Relaxed structures: Au3Hf on amorphous Al2O3

The learned potential PET-MAD made the oxide and the electrode by melting and quenching. DFT then relaxed the atoms toward forces of 0.1 eV/Å.

A periodic stack of oxide and electrode (Al58Au50Hf16O87), relaxed in r2SCAN:
211
Lattice="10.5 0 0 0 10.5 0 0 0 27.2927" pbc="T T T"
O 7.64 8.7 0.134
Al 6.139 7.646 0.208
Al 10.084 3.556 0.385
O 2.018 6.131 0.508
Al 0.387 6.588 0.692
O 6.978 6.181 0.831
O 9.23 2.08 1.061
O 1.37 3.385 1.052
O 4.585 1.908 1.211
O 4.234 4.821 1.176
O 6.704 3.594 1.254
Al 5.059 0.123 1.445
Al 7.456 1.975 1.375
O 10.015 5.152 1.365
O 2.493 9.688 1.36
Al 10.053 0.526 1.513
O 6.804 0.314 1.589
O 5.653 8.564 1.755
Al 5.076 3.442 1.937
Al 2.89 5.687 1.917
Al 7.56 9.24 1.862
O 0.38 7.822 2.015
O 0.955 1.181 2.31
Al 1.924 8.479 2.488
O 9.158 9.828 2.522
Al 7.169 6.152 2.605
O 3.2 7.305 2.692
Al 2.507 0.462 2.835
Al 1.485 2.985 2.759
O 7.929 7.732 2.838
O 4.29 0.013 3.049
Al 9.754 4.882 3.101
O 7.649 2.083 3.204
Al 4.836 7.76 3.18
O 2.238 4.784 3.292
O 8.027 4.797 3.28
Al 9.607 8.071 3.32
O 5.625 6.207 3.405
O 2.809 2.102 3.542
O 5.476 3.574 3.634
O 0.01 3.413 3.688
O 9.989 6.359 3.909
O 1.743 9.633 3.875
Al 7.264 3.525 4.284
Al 8.113 1.077 4.59
O 4.966 8.637 4.697
Al 5.064 10.412 4.661
Al 5.036 4.892 4.782
O 9.849 0.681 4.901
O 6.695 0.242 5.004
O 10.079 8.441 5.045
Al 2.479 5.263 5.065
Al 10.237 2.433 5.193
Al 0.522 9.894 5.222
Al 2.954 2.302 5.295
O 3.931 6.284 5.281
O 8.49 2.708 5.42
O 3.597 3.906 5.476
O 6.567 4.616 5.616
O 3.804 0.739 5.701
Al 10.155 6.688 5.653
O 1.317 2.316 5.858
O 1.171 5.897 5.933
Al 4.766 7.585 6.133
O 8.847 6.199 6.636
O 1.33 9.96 6.804
Al 7.244 5.641 6.916
O 6.144 6.997 6.952
Al 3.078 10.314 7.049
O 3.915 8.742 7.168
Au 1.865 4.528 8.095
Au 6.755 9.233 8.442
Au 0.528 2.141 8.77
Au 4.414 3.191 8.783
Au 1.636 7.188 8.758
Au 9.294 7.78 8.919
Hf 0.798 9.836 8.913
Au 7.362 3.775 9.038
Au 4.267 5.849 9.014
Au 8.782 0.6 9.225
Hf 4.132 8.585 9.245
Au 3.263 0.774 9.298
Hf 6.102 1.196 9.692
Au 10.009 4.803 9.709
Hf 2.036 3.637 10.57
Hf 7.757 9.014 11
Au 5.665 7.137 11.093
Hf 9.144 2.482 11.199
Hf 5.807 4.211 11.204
Hf 0.331 7.209 11.221
Au 8.168 6.212 11.254
Au 2.251 9.26 11.261
Au 3.127 5.895 11.564
Au 5.179 9.945 11.573
Au 3.928 2.078 11.779
Au 10.176 10.217 11.754
Au 6.781 1.646 12.41
Au 0.148 4.505 12.532
Au 1.247 1.895 12.754
Au 7.937 4.205 13.302
Au 4.017 7.989 13.271
Au 9.213 8.072 13.276
Au 5.349 5.507 13.607
Au 1.491 6.794 13.644
Hf 2.776 4.262 13.674
Au 9.155 1.189 13.899
Au 2.6 10.241 14.185
Au 5.8 9.846 14.366
Au 4.884 2.718 14.514
Au 8.653 5.934 15.382
Hf 9.572 3.273 15.628
Hf 0.356 0.087 15.692
Au 7.119 1.41 15.687
Au 2.183 2.396 15.673
Au 8.132 8.935 15.675
Au 1.15 5.106 15.788
Au 5.791 7.356 15.76
Hf 2.99 7.918 15.819
Au 0.196 7.835 15.855
Hf 6.355 4.544 15.986
Hf 4.256 0.612 16.206
Au 4.321 5.927 17.684
Au 0.212 1.968 17.858
Au 7.942 3.013 17.908
Au 8.897 10.42 17.943
Au 4.997 3.181 17.982
Hf 2.315 3.971 18.057
Au 3.907 9.029 18.141
Au 1.673 6.814 18.167
Au 1.152 9.633 18.194
Au 6.053 0.628 18.321
Au 9.951 4.914 18.302
Au 6.776 8.445 18.316
Au 7.14 5.709 18.381
Hf 9.409 7.707 18.451
Au 2.968 1.24 18.556
O 2.524 4.13 20.083
Al 2.852 5.903 20.315
O 9.456 8.094 20.556
O 3.83 8.742 20.557
Al 8.877 4.521 20.709
O 8.4 2.699 20.889
O 7.247 5.189 20.858
O 6.861 10.254 20.907
Al 7.809 8.686 21.055
O 0.107 3.773 21.173
O 1.736 7.031 21.245
Al 5.288 9.382 21.232
O 0.956 1.514 21.436
O 6.249 7.827 21.351
Al 7.353 1.395 21.491
Al 1.861 3.189 21.455
O 4.225 5.766 21.475
Al 5.986 6.084 21.58
Al 9.862 2.178 21.836
Al 0.04 7.257 21.783
Al 2.908 8.251 21.945
O 9.631 5.788 21.992
O 6.012 1.971 22.319
O 8.86 0.746 22.363
O 3.052 2.094 22.451
O 1.828 9.484 22.561
Al 1.907 0.753 22.685
O 4.625 10.004 22.713
O 1.957 4.581 22.759
Al 0.158 4.619 22.91
O 8.035 8.684 22.88
Al 4.612 2.331 23.194
Al 3.443 5.438 23.314
O 10.068 3.011 23.4
O 6.434 6.087 23.403
O 3.439 7.327 23.354
O 4.701 4.066 23.569
O 0.302 7.633 23.592
Al 8.621 10.163 23.695
Al 6.969 7.687 23.968
Al 1.123 9.179 24.212
Al 5.396 10.219 24.231
O 1.161 0.553 24.282
Al 6.232 4.554 24.291
O 7.502 3.357 24.417
O 7.107 0.145 24.477
O 10.075 5.133 24.566
O 5.519 8.481 24.729
O 4.782 1.356 24.76
Al 9.837 6.793 24.876
O 9.831 9.589 24.89
Al 9.392 3.451 24.998
O 3.397 5.761 25.131
Al 3.855 7.553 25.128
Al 7.361 1.753 25.212
O 8.217 7.468 25.186
O 9.085 1.588 25.322
O 2.486 8.85 25.518
Al 0.151 0.876 25.776
O 5.897 4.821 26.024
O 0.416 2.981 26.111
O 3.633 3.253 26.409
Al 9.124 8.807 26.432
O 10.265 7.379 26.548
Al 4.783 1.79 26.588
O 8.719 4.134 26.638
Al 4.173 5.144 26.6
O 1.86 0.98 26.688
O 6.572 1.873 26.743
Al 2.019 2.734 26.833
O 4.652 7.11 26.767
Al 2.751 9.984 26.911
O 4.466 10.449 27.016
Al 7.165 4.648 27.229
O 10.06 10.236 27.213

A periodic stack of oxide and electrode (Al58Au50Hf16O87), relaxed in r2SCAN:
211
Lattice="10.5 0 0 0 10.5 0 0 0 28.0038" pbc="T T T"
O 6.378 3.581 0.231
Al 2.958 6.058 0.217
Al 0.512 0.641 0.322
O 9.091 4.652 0.269
O 4.219 1.486 0.512
Al 6.012 1.881 0.516
O 3.658 4.337 0.539
O 6.325 6.064 0.471
Al 3.725 10.256 0.747
Al 2.997 2.748 0.759
O 1.893 10.02 0.826
O 1.217 6.136 1.007
Al 7.475 4.838 1.119
Al 5.771 7.723 1.127
Al 1.227 8.077 1.095
O 9.901 8.349 1.225
Al 10.23 5.356 1.436
O 4.074 6.964 1.504
O 5.116 9.56 1.616
O 10.296 1.26 1.801
O 6.407 1.497 2.198
O 8.803 6.193 2.157
O 2.485 2.595 2.464
O 0.322 4.226 2.634
O 6.728 7.812 2.614
Al 8.575 8.049 2.628
O 8.254 9.851 2.552
Al 0.704 2.513 2.698
O 7.488 4.164 2.75
Al 6.47 10.236 2.693
O 1.827 8.008 2.837
Al 3.291 6.891 3.104
Al 9.459 0.517 3.372
O 2.759 5.263 3.493
Al 6.8 2.733 3.581
Al 3.244 3.552 3.846
Al 8.245 5.557 3.816
O 8.123 1.493 4.104
O 0.251 1.655 4.113
O 4.942 3.02 4.118
Al 0.982 5.091 4.266
O 8.738 7.403 4.289
O 5.959 9.713 4.272
Al 6.11 7.814 4.365
Al 1.003 8.438 4.377
O 6.578 6.021 4.544
O 4.269 7.482 4.497
O 10.212 9.677 4.462
O 9.716 5.019 4.754
O 1.761 3.604 4.986
O 1.167 6.763 5.1
O 7.362 3.536 5.284
O 2.142 9.182 5.494
Al 0.779 2.255 5.663
Al 8.092 1.941 5.848
Al 4.976 2.542 5.949
O 3.458 1.693 6.004
Al 6.542 4.961 5.972
Al 3.478 8.125 5.972
O 6.863 8.334 6.033
O 6.312 1.317 6.117
Al 8.408 7.485 6.053
Al 6.042 10.009 6.079
O 9.702 2.84 6.272
Al 10.213 10.001 6.362
Al 2.814 0.165 6.529
O 1.046 0.706 6.476
Al 9.373 4.579 6.478
O 4.357 9.559 6.466
O 5.139 4.184 6.605
O 8.046 5.808 6.648
O 10.004 8.174 6.643
O 8.688 0.398 6.764
Al 0.894 6.968 6.95
O 2.675 7.271 7.339
O 0.252 5.354 7.366
Hf 8.288 0.65 8.802
Au 0.262 2.202 8.925
Au 8.229 3.481 9.007
Au 5.612 4.67 9.033
Au 5.943 9.728 9.027
Au 3.06 2.334 9.082
Au 3.144 10.167 9.149
Au 0.288 10 9.209
Au 5.799 1.927 9.436
Hf 0.304 4.844 9.396
Hf 3.074 7.485 9.42
Au 8.346 8.491 9.685
Au 3.002 4.862 9.791
Au 0.338 7.409 9.918
Au 5.812 7.141 10.095
Au 8.483 5.875 10.648
Hf 1.54 1.413 11.193
Hf 6.575 3.867 11.415
Au 1.733 9.211 11.618
Au 4.608 9.289 11.629
Au 9.417 0.233 11.713
Au 9.765 3.382 11.669
Au 6.631 0.877 11.867
Au 4.137 2.441 11.935
Au 2.276 6.383 12.033
Hf 7.456 8.385 12.386
Hf 10.223 5.848 12.99
Au 4.882 6.886 12.97
Au 1.794 3.67 13.117
Au 7.496 5.784 13.283
Au 7.859 2.92 13.762
Au 10.214 8.565 13.791
Au 2.672 0.847 13.933
Hf 10.439 1.754 13.902
Au 5.197 4.33 13.969
Hf 2.7 8.57 14.069
Au 8.098 0.06 14.281
Hf 5.379 1.583 14.264
Au 5.495 9.307 14.391
Au 2.427 5.853 14.828
Au 7.842 7.765 15.29
Au 10.231 4.589 15.466
Hf 7.483 4.648 15.905
Hf 5.096 6.953 15.854
Au 0.81 10.133 15.903
Au 1.484 2.425 16.108
Hf 0.059 7.214 16.223
Au 8.909 1.985 16.332
Au 4.35 4.461 16.6
Hf 3.628 0.212 16.659
Au 2.749 8.022 16.812
Hf 6.978 10.181 16.787
Au 5.971 2.227 16.901
Au 1.796 5.085 17.507
Au 6.521 6.077 18.093
Au 8.51 8.11 18.055
Au 5.18 8.562 18.168
Au 3.12 2.67 18.348
Au 9.873 0.296 18.401
Au 8.037 3.795 18.471
Hf 0.209 2.98 18.608
Au 0.676 8.221 18.741
Au 2.088 0.104 18.914
Au 4.828 0.696 19.141
Au 10.024 5.708 19.062
Au 7.381 10.356 19.472
O 0.463 2.509 20.514
O 3.557 8.439 20.662
O 6.546 6.989 21.067
Al 10.237 0.981 21.197
O 1.691 4.876 21.319
O 0.573 9.847 21.35
O 6.107 3.624 21.39
Al 4.895 7.723 21.463
Al 2.139 8.947 21.534
Al 6.074 5.303 21.636
Al 0.467 6.179 21.634
O 4.413 5.882 21.81
O 8.803 0.209 21.924
O 9.562 7.35 21.877
Al 0.718 3.437 22.138
Al 3.151 4.668 22.348
Al 7.838 7.162 22.31
O 1.668 7.364 22.323
Al 9.638 9.17 22.442
O 10.037 2.147 22.698
O 5.334 8.902 22.74
O 6.529 0.982 22.844
Al 6.031 2.657 22.824
O 2.36 3.038 22.787
O 10.46 4.948 23.007
O 2.608 9.743 23.027
O 7.125 5.722 23.117
O 7.997 8.642 23.203
Al 8.424 1.529 23.284
Al 6.821 9.884 23.634
O 4.633 3.373 23.695
O 7.516 3.081 23.79
Al 2.311 7.071 23.942
O 0.057 9.522 23.942
O 3.035 5.481 23.987
Al 4.215 9.572 23.961
Al 3.187 2.282 24.204
Al 1.622 10.494 24.353
Al 7.275 4.654 24.532
O 3.653 0.643 24.605
O 8.189 0.451 24.728
Al 10.419 5.391 24.687
O 1.353 1.665 24.848
O 3.437 8.116 24.835
O 0.782 6.931 24.864
O 5.815 9.583 25.068
Al 4.117 4.701 25.184
O 8.76 5.134 25.363
Al 0.079 8.511 25.381
O 3.128 3.303 25.741
O 5.891 4.692 25.691
O 1.484 9.547 25.927
O 0.529 4.313 26.016
Al 1.47 2.819 26.128
Al 8.389 0.959 26.388
O 9.355 8 26.424
Al 2.923 8.666 26.422
O 9.136 2.448 26.565
Al 9.366 4.089 26.661
O 3.954 5.83 26.693
Al 5.975 9.74 26.777
O 6.74 0.821 27.246
O 4.25 9.517 27.213
Al 5.329 4.906 27.492
O 9.523 10.488 27.472
O 2.289 7.69 27.683
O 1.513 2.151 27.815
Al 8.842 8.83 27.808
O 6.987 8.684 27.879

A periodic stack of oxide and electrode (Al58Au50Hf16O87), relaxed in r2SCAN:
211
Lattice="10.5 0 0 0 10.5 0 0 0 27.861" pbc="T T T"
O 0.124 7.394 0.12
O 5.022 2.39 0.199
O 4.424 5.279 0.227
O 6.268 10.256 0.233
O 7.228 4.125 0.365
Al 6.173 8.551 0.37
O 0.799 1.602 0.683
Al 1.109 3.345 0.69
Al 5.575 4.025 0.758
O 7.842 7.997 0.796
Al 6.066 1.185 1.103
Al 2.886 5.237 1.126
O 0.737 9.607 1.238
O 4.822 8.121 1.343
Al 8.354 3.442 1.449
O 10.113 3.923 1.464
O 7.762 1.731 1.68
O 2.643 3.554 1.7
O 1.986 6.567 1.857
Al 0.632 7.877 1.856
Al 1.051 0.578 2.175
O 9.64 6.863 2.385
O 5.075 1.235 2.597
O 5.367 3.921 2.566
Al 8.025 7.61 2.612
Al 3.75 2.578 2.734
O 2.653 0.851 2.821
Al 9.902 5.162 2.806
O 6.5 6.595 2.807
Al 8.44 0.64 2.912
Al 4.941 7.473 2.916
O 8.257 4.425 2.963
O 7.94 9.432 3.054
O 10.181 0.882 3.253
Al 4.103 0.056 3.511
Al 6.626 4.935 3.487
O 3.884 6.211 3.593
O 1.172 8.145 3.615
Al 2.082 6.566 3.688
O 0.758 5.275 3.92
O 4.67 8.935 3.948
O 3.164 2.973 4.371
O 8.053 1.171 4.549
O 8.156 7.41 4.519
Al 8.063 9.103 4.851
O 4.285 0.644 5.168
Al 9.754 0.94 5.187
O 6.957 5.081 5.236
Al 0.604 8.647 5.282
O 9.645 9.674 5.285
Al 4.008 5.988 5.488
O 2.323 6.476 5.49
Al 1.885 2.919 5.639
O 0.239 2.295 5.651
Al 4.348 2.474 5.694
Al 0.692 5.703 5.759
Al 8.376 6.232 5.833
Al 5.142 8.881 5.762
O 6.714 9.762 5.801
O 1.676 9.911 5.771
O 6.111 2.481 5.917
O 5.122 7.189 5.94
O 9.506 4.864 5.984
Al 7.119 1.03 6.113
O 4.467 4.366 6.058
O 10.388 7.231 6.06
Al 3.009 0.207 6.43
Al 6.174 4.204 6.561
O 1.368 4.283 6.589
O 2.92 1.963 6.716
O 8.743 1.105 6.925
Al 10.227 3.556 6.959
O 4.111 9.476 7.132
O 7.753 6.912 7.304
Au 5.879 1.443 8.69
Hf 9.105 0.981 8.886
Au 0.007 6.786 8.884
Au 6.352 4.28 8.981
Hf 4.281 9.429 9.133
Au 0.997 2.385 9.235
Au 9.267 3.981 9.193
Hf 7.612 6.914 9.168
Au 7.011 9.552 9.388
Au 1.485 9.991 9.448
Au 2.243 5.182 9.648
Au 4.833 6.602 9.594
Au 3.531 1.462 10.161
Au 9.539 9.004 10.271
Au 7.547 2.184 10.796
Au 2.646 7.813 10.999
Au 7.819 5.053 11.367
Hf 0.143 5.841 11.363
Au 4.924 4.048 11.593
Au 10.306 0.851 11.652
Au 5.121 9.236 11.727
Au 2.13 3.26 11.809
Hf 7.682 10.19 12.12
Hf 2.407 10.42 12.185
Hf 5.404 6.604 12.431
Au 8.407 7.476 12.444
Au 5.195 1.353 12.537
Au 9.803 3.439 12.675
Au 2.549 5.73 13.047
Au 0.671 8.102 12.985
Hf 7.053 3.278 13.326
Au 3.491 8.405 13.891
Au 1.147 1.747 14.05
Au 8.849 1.026 14.193
Au 10.058 5.758 14.198
Hf 3.753 3.384 14.284
Au 6.528 8.636 14.372
Au 7.255 5.882 14.554
Au 3.618 0.642 14.798
Hf 9.17 8.701 14.994
Au 4.491 6.081 15.124
Hf 6.34 0.839 15.259
Au 1.226 9.729 15.267
Au 1.279 4.082 15.542
Hf 1.758 6.928 15.564
Hf 9.102 3.436 15.887
Au 6.149 3.599 15.869
Au 4.813 8.936 16.42
Au 9.627 0.647 16.744
Au 9.217 6.345 16.773
Hf 1.869 1.663 16.863
Hf 6.451 6.833 17.094
Au 3.489 4.062 17.165
Au 4.6 1.553 17.444
Au 0.733 8.263 17.781
Au 8.356 8.864 17.783
Au 3.376 6.992 17.9
Au 7.288 1.657 17.959
Au 1.058 5.437 18.098
Au 7.763 4.451 18.256
Au 10.173 2.946 18.437
Au 3.086 9.857 18.351
Hf 5.938 9.924 18.752
Au 0.712 0.412 19.015
Au 5.239 5.193 18.966
Au 6.888 7.428 19.683
Al 7.838 3.842 20.693
O 3.598 7.703 20.725
O 5.615 10.22 20.781
O 9.249 2.921 20.912
O 2.062 4.934 20.939
Al 2.416 6.563 21.241
O 6.399 2.785 21.443
O 0.775 7.414 21.38
Al 4.376 9.035 21.524
O 1.181 2.128 21.603
Al 6.568 0.969 21.727
O 2.865 10.031 21.689
O 8.158 5.364 21.81
Al 1.297 9.11 21.818
O 0.046 10.339 21.768
Al 9.945 1.717 21.939
O 3.558 2.59 21.864
Al 9.477 6.724 21.936
O 8.255 0.696 22.048
Al 2.021 3.617 21.975
O 8.583 8.169 22.066
Al 2.525 1.153 22.223
Al 4.994 3.449 22.335
O 5.266 5.208 22.495
Al 9.057 9.723 22.567
O 2.832 6.553 23.062
O 4.984 8.467 23.087
Al 6.967 5.19 23.151
O 5.848 0.731 23.32
O 10.177 6.256 23.479
Al 4.627 6.681 23.555
O 1.268 8.749 23.584
O 10.11 2.36 23.675
O 2.03 3.76 23.811
Al 1.315 7.017 23.845
O 1.98 0.874 23.892
O 7.315 3.619 23.931
O 4.836 3.183 24.115
O 6.525 6.54 24.179
O 9.535 9.984 24.273
Al 6.165 2.042 24.591
Al 5.327 9.892 24.554
Al 1.24 2.309 24.718
Al 8.807 2.987 24.687
Al 0.821 10.145 24.674
Al 3.47 3.997 24.885
O 7.016 9.342 25.144
O 4.115 5.674 25.214
Al 9.785 5.902 25.194
O 7.825 1.607 25.337
Al 7.065 7.593 25.434
O 4.177 8.917 25.446
O 0.967 6.435 25.487
O 5.134 0.985 25.624
O 9.509 4.275 25.601
Al 8.41 10.443 25.571
O 0.456 1.183 25.878
O 2.844 2.787 26.039
O 8.721 7.18 25.959
O 1.281 9.326 26.202
Al 2.986 9.158 26.648
Al 3.944 1.543 26.789
Al 4.434 6.531 26.76
O 5.973 7.386 26.817
O 9.295 9.885 27.034
Al 1.39 6.565 27.145
O 2.945 7.397 27.206
Al 0.635 0.13 27.361
O 3.011 0.224 27.444
Al 9.143 8.155 27.459
O 1.635 4.889 27.72

A periodic stack of oxide and electrode (Al58Au50Hf16O87), relaxed in r2SCAN:
211
Lattice="10.5 0 0 0 10.5 0 0 0 28.4488" pbc="T T T"
O 8.034 10.112 0.062
Al 3.799 1.765 0.234
O 4.714 3.309 0.26
O 5.123 0.445 0.493
Al 9.354 5.812 0.509
Al 2.132 5.972 0.463
O 5.76 8.042 0.46
Al 4.477 9.311 0.647
O 8.747 4.1 0.749
Al 6.361 3.738 0.792
Al 9.799 10.067 0.86
Al 6.816 0.508 0.958
O 7.216 2.205 1.008
O 0.498 5.512 0.994
O 9.927 1.31 1.071
O 8.323 6.972 1.116
O 2.346 7.572 1.191
O 1.174 9.933 1.165
Al 1.306 1.273 1.573
O 5.931 5.328 1.692
Al 6.748 7.05 1.698
Al 8.947 2.594 1.789
O 3.165 1.799 2.045
O 2.676 5.029 2.06
O 3.989 9.411 2.344
O 9.396 9.408 2.441
O 0.528 2.946 2.526
Al 0.963 4.671 2.535
Al 4.344 5.253 2.594
O 6.735 10.28 2.589
Al 2.976 8.018 2.771
O 4.323 6.902 3.222
O 1.088 0.578 3.344
O 7.002 7.81 3.329
O 8.21 2.55 3.352
Al 3.802 2.447 3.534
Al 0.355 9.484 3.492
Al 5.153 10.162 3.498
Al 8.025 9.412 3.614
O 4.657 4.021 3.821
O 5.175 1.387 3.929
O 0.116 5.18 3.917
O 1.625 8.253 3.873
Al 0.863 2.117 4.106
Al 6.963 1.842 4.314
Al 5.602 7.486 4.403
O 2.406 2.91 4.583
O 5.074 9.055 4.805
O 9.565 9.243 4.804
O 7.7 0.324 4.926
O 5.993 6.014 5.291
O 10.456 1.596 5.458
Al 5.382 4.337 5.495
O 2.564 6.013 5.457
O 6.569 3.013 5.593
Al 10.16 5.263 5.57
Al 1.679 7.503 5.579
Al 2.435 4.322 5.808
Al 9.122 0.527 5.995
O 0.022 6.942 6.029
O 8.569 4.843 6.254
O 0.744 4.032 6.357
Al 9.445 8.304 6.355
O 7.851 7.686 6.514
O 4.008 3.992 6.608
Al 7.285 6.086 6.588
O 1.815 8.898 6.581
O 8.784 2.06 7.047
Al 7.608 3.396 7.03
Al 0.055 2.52 7.058
O 9.818 9.847 7.224
O 6.37 4.772 7.419
O 1.264 1.314 7.667
Al 1.095 9.975 7.708
Au 3.796 6.777 8.37
Au 4.425 1.319 8.518
Hf 4.763 4.128 8.577
Au 9.078 6.341 9.013
Au 1.818 4.693 9.195
Au 5.067 9.188 9.339
Au 6.95 2.365 9.407
Hf 1.868 1.964 9.482
Au 9.864 3.122 9.705
Au 1.172 7.34 9.668
Au 2.374 9.748 9.964
Au 6.526 7.032 10.066
Au 7.455 10.342 10.522
Au 10.38 0.458 10.871
Au 7.789 4.582 11.023
Hf 3.724 7.197 11.011
Au 9.274 8.214 11.009
Hf 4.974 1.027 11.122
Au 3.607 3.537 11.12
Hf 10.395 5.453 11.325
Hf 8.46 1.985 11.999
Au 5.424 5.417 12.069
Au 2.317 1.074 12.2
Hf 1.189 8.968 12.525
Hf 6.775 8.006 12.681
Au 4.087 9.371 12.709
Au 5.969 2.832 12.966
Au 1.319 3.472 12.961
Au 1.801 6.306 13.06
Au 9.148 9.799 13.317
Au 6.484 0.167 13.368
Au 9.347 6.967 13.504
Au 9.104 4.185 13.586
Hf 3.742 4.276 14.08
Au 4.499 6.994 14.217
Au 3.776 1.313 14.625
Au 0.861 0.481 14.724
Au 8.704 1.695 14.887
Au 6.406 4.904 15.005
Au 2.11 8.477 15.152
Au 7.227 7.578 15.393
Hf 5.052 9.423 15.501
Hf 0.526 3.21 15.613
Hf 6.151 2.268 15.814
Au 9.522 5.729 15.92
Au 1.999 5.782 15.916
Hf 9.854 8.647 15.916
Au 7.45 10.272 16.531
Au 3.262 3.385 16.58
Hf 2.481 0.682 17.008
Hf 4.62 5.854 17.022
Au 8.677 3.396 17.228
Au 10.024 0.72 17.278
Au 3.519 8.626 17.635
Au 5.151 0.766 17.919
Au 0.465 6.881 18.02
Au 6.243 8.055 18.07
Au 6.095 3.532 18.242
Au 1.001 2.827 18.346
Hf 8.176 5.992 18.347
Au 8.889 8.768 18.568
Au 1.136 9.594 18.893
Au 2.865 6.468 19.171
Au 3.491 3.761 19.332
Au 5.548 5.876 19.617
Au 2.938 1.03 19.667
O 8.932 5.736 20.168
Al 9.839 7.314 20.821
O 0.543 8.543 21.098
Al 9.769 4.629 21.255
O 0.134 3.087 21.418
O 0.391 5.896 21.662
O 2.964 4.365 21.801
O 8.633 0.782 21.942
O 8.52 8.046 21.918
Al 4.646 5.215 22.041
Al 1.831 3.031 22.128
O 6.34 6.168 22.074
O 2.189 1.354 22.158
O 8.448 3.962 22.296
Al 9.288 2.285 22.353
Al 1.19 8.807 22.648
Al 8.83 9.714 22.608
Al 1.892 5.732 22.698
O 3.582 6.482 22.739
Al 7.068 7.595 23.013
O 2.814 9.416 22.96
Al 7.181 4.951 23.051
O 5.644 4.071 23.247
Al 3.218 0.683 23.378
O 10.426 9.745 23.473
O 1.407 4.048 23.632
O 1.412 7.284 23.627
O 5.452 8.176 23.621
Al 3.686 7.99 23.675
O 7.541 9.358 23.8
O 3.608 2.385 24.029
O 9.692 2.311 24.073
O 7.772 6.264 24.188
O 4.49 0.056 24.473
Al 5.287 2.828 24.545
Al 5.973 9.599 24.565
O 6.79 1.965 24.894
Al 0.034 3.653 25.02
Al 2.792 3.826 24.977
O 10.248 5.431 25.101
Al 0.033 9.734 25.223
Al 8.472 1.717 25.287
O 2.529 5.622 25.302
Al 1.013 6.712 25.339
O 3.365 8.208 25.429
O 10.152 7.974 25.498
Al 8.876 6.625 25.637
O 1.496 0.019 25.814
O 4.457 3.83 25.783
O 9.052 0.079 25.864
O 1.479 2.985 25.899
Al 3.832 9.909 26.193
O 9.134 3.039 26.297
O 5.632 9.342 26.328
Al 3.357 6.707 26.489
O 5.168 6.439 26.621
O 7.779 7.866 26.554
Al 1.958 1.488 26.704
O 3.693 1.131 26.845
Al 6.112 7.811 27.104
Al 8.679 9.281 27.093
O 9.019 5.698 27.22
O 1.637 7.128 27.212
Al 4.885 4.636 27.279
Al 8.367 4.091 27.407
O 6.654 4.306 27.563
O 3.268 9.201 27.83
O 3.393 5.438 27.868
O 10.251 9.035 27.89
Al 1.563 8.684 28.332
O 1.933 1.817 28.421
